Relaxed structures: Fm-3m Pt(111) on Pm-3m LiTl(110)

10 cells of Pt(111) on 4 of LiTl(110), with [1-21] along [1-10]; the film is strained by +0.6% and −1.4% in the plane and +0.7% along its normal. The learned potential PET-MAD placed the film on the substrate, for up to three pairs of terminations. DFT then relaxed up to 6 Å on each side of the interface, with the rest of the substrate held and the rest of the film rigid, and the same atoms of each slab alone.

The interface (Li20Pt60Tl20), relaxed in r2SCAN+rVV10:
100
Lattice="0 4.8504 0 -13.719 0 0 0 0 38.4" pbc="T T F"
Li -10.301 0.001 7.516
Li -6.871 0.001 7.516
Li -3.442 0.001 7.516
Li -0.012 0.001 7.516
Tl -12.016 2.427 7.626
Tl -8.586 2.427 7.626
Tl -5.156 2.427 7.626
Tl -1.726 2.427 7.626
Tl -12.012 0.004 9.892
Tl -8.583 0.004 9.892
Tl -5.153 0.004 9.892
Tl -1.723 0.004 9.892
Li -10.296 2.429 10.08
Li -6.866 2.429 10.08
Li -3.436 2.429 10.08
Li -0.007 2.429 10.08
Li -10.289 0 12.38
Li -6.86 0 12.38
Li -3.43 0 12.38
Li 0 0 12.38
Tl -12.004 2.425 12.38
Tl -8.574 2.425 12.38
Tl -5.145 2.425 12.38
Tl -1.715 2.425 12.38
Tl -8.577 0.021 14.761
Tl -5.148 0.005 14.788
Li -10.293 2.422 14.802
Li -6.865 2.431 14.79
Li -3.428 2.421 14.806
Li -0.006 2.408 14.797
Tl -12.006 4.831 14.79
Tl -1.718 4.817 14.764
Tl -8.572 2.62 17.148
Tl -1.714 2.188 17.168
Tl -12.023 2.349 17.167
Tl -5.169 2.467 17.162
Li -10.204 0.133 17.39
Li -6.926 0.189 17.381
Li -0.064 4.614 17.383
Li -3.367 4.683 17.39
Pt -8.479 1.099 19.444
Pt -7.1 3.549 19.448
Pt -5.736 1.138 19.499
Pt -11.216 1.168 19.52
Pt -2.997 1.227 19.491
Pt -0.239 1.241 19.455
Pt -9.856 3.567 19.485
Pt -4.357 3.633 19.526
Pt -12.596 3.662 19.513
Pt -1.62 3.696 19.466
Pt -7.11 0.338 21.795
Pt -12.6 0.391 21.819
Pt -9.847 0.352 21.808
Pt -4.361 0.383 21.824
Pt -1.617 0.395 21.803
Pt -11.216 2.8 21.825
Pt -8.475 2.76 21.799
Pt -5.744 2.784 21.817
Pt -2.991 2.819 21.819
Pt -0.248 2.819 21.806
Pt -12.597 1.99 24.089
Pt -9.85 1.972 24.086
Pt -7.109 1.966 24.082
Pt -4.364 1.986 24.092
Pt -1.619 1.994 24.081
Pt -11.225 4.409 24.09
Pt -8.479 4.391 24.079
Pt -5.736 4.402 24.086
Pt -2.99 4.418 24.089
Pt -0.25 4.418 24.085
Pt -11.224 1.184 26.339
Pt -8.48 1.184 26.339
Pt -5.736 1.184 26.339
Pt -2.992 1.184 26.339
Pt -0.248 1.184 26.339
Pt -12.596 3.61 26.339
Pt -9.852 3.61 26.339
Pt -7.108 3.61 26.339
Pt -4.364 3.61 26.339
Pt -1.62 3.61 26.339
Pt -12.595 0.373 28.603
Pt -9.851 0.373 28.603
Pt -7.107 0.373 28.603
Pt -4.363 0.373 28.603
Pt -1.62 0.373 28.603
Pt -11.223 2.798 28.603
Pt -8.479 2.798 28.603
Pt -5.735 2.798 28.603
Pt -2.991 2.798 28.603
Pt -0.248 2.798 28.603
Pt -12.594 1.992 30.906
Pt -9.85 1.992 30.906
Pt -7.106 1.992 30.906
Pt -4.363 1.992 30.906
Pt -1.619 1.992 30.906
Pt -11.222 4.417 30.906
Pt -8.478 4.417 30.906
Pt -5.735 4.417 30.906
Pt -2.991 4.417 30.906
Pt -0.247 4.417 30.906

The strained slab of Fm-3m Pt(111) alone (Pt60), relaxed in r2SCAN+rVV10:
60
Lattice="0 4.8504 0 -13.719 0 0 0 0 25.6" pbc="T T F"
Pt -11.219 1.183 7.139
Pt -8.475 1.182 7.14
Pt -5.731 1.183 7.14
Pt -2.987 1.182 7.14
Pt -0.243 1.183 7.14
Pt -12.59 3.608 7.139
Pt -9.846 3.608 7.139
Pt -7.103 3.608 7.14
Pt -4.359 3.608 7.14
Pt -1.615 3.608 7.14
Pt -12.596 0.356 9.422
Pt -9.852 0.355 9.422
Pt -7.108 0.357 9.422
Pt -4.364 0.355 9.422
Pt -1.62 0.355 9.422
Pt -11.224 2.78 9.422
Pt -8.48 2.781 9.422
Pt -5.736 2.781 9.422
Pt -2.992 2.78 9.422
Pt -0.248 2.781 9.422
Pt -12.6 1.972 11.677
Pt -9.856 1.972 11.677
Pt -7.112 1.972 11.677
Pt -4.368 1.972 11.677
Pt -1.624 1.972 11.677
Pt -11.228 4.397 11.677
Pt -8.484 4.397 11.677
Pt -5.74 4.397 11.677
Pt -2.996 4.397 11.677
Pt -0.252 4.397 11.677
Pt -11.23 1.157 13.932
Pt -8.486 1.157 13.932
Pt -5.742 1.157 13.932
Pt -2.998 1.157 13.932
Pt -0.254 1.157 13.932
Pt -12.601 3.583 13.932
Pt -9.858 3.583 13.932
Pt -7.114 3.583 13.932
Pt -4.37 3.583 13.932
Pt -1.626 3.583 13.932
Pt -12.601 0.346 16.195
Pt -9.857 0.346 16.195
Pt -7.113 0.346 16.195
Pt -4.369 0.346 16.195
Pt -1.625 0.346 16.195
Pt -11.229 2.771 16.195
Pt -8.485 2.771 16.195
Pt -5.741 2.771 16.195
Pt -2.997 2.771 16.195
Pt -0.254 2.771 16.195
Pt -12.6 1.965 18.498
Pt -9.856 1.965 18.498
Pt -7.112 1.965 18.498
Pt -4.369 1.965 18.498
Pt -1.625 1.965 18.498
Pt -11.228 4.39 18.498
Pt -8.484 4.39 18.498
Pt -5.74 4.39 18.498
Pt -2.997 4.39 18.498
Pt -0.253 4.39 18.498
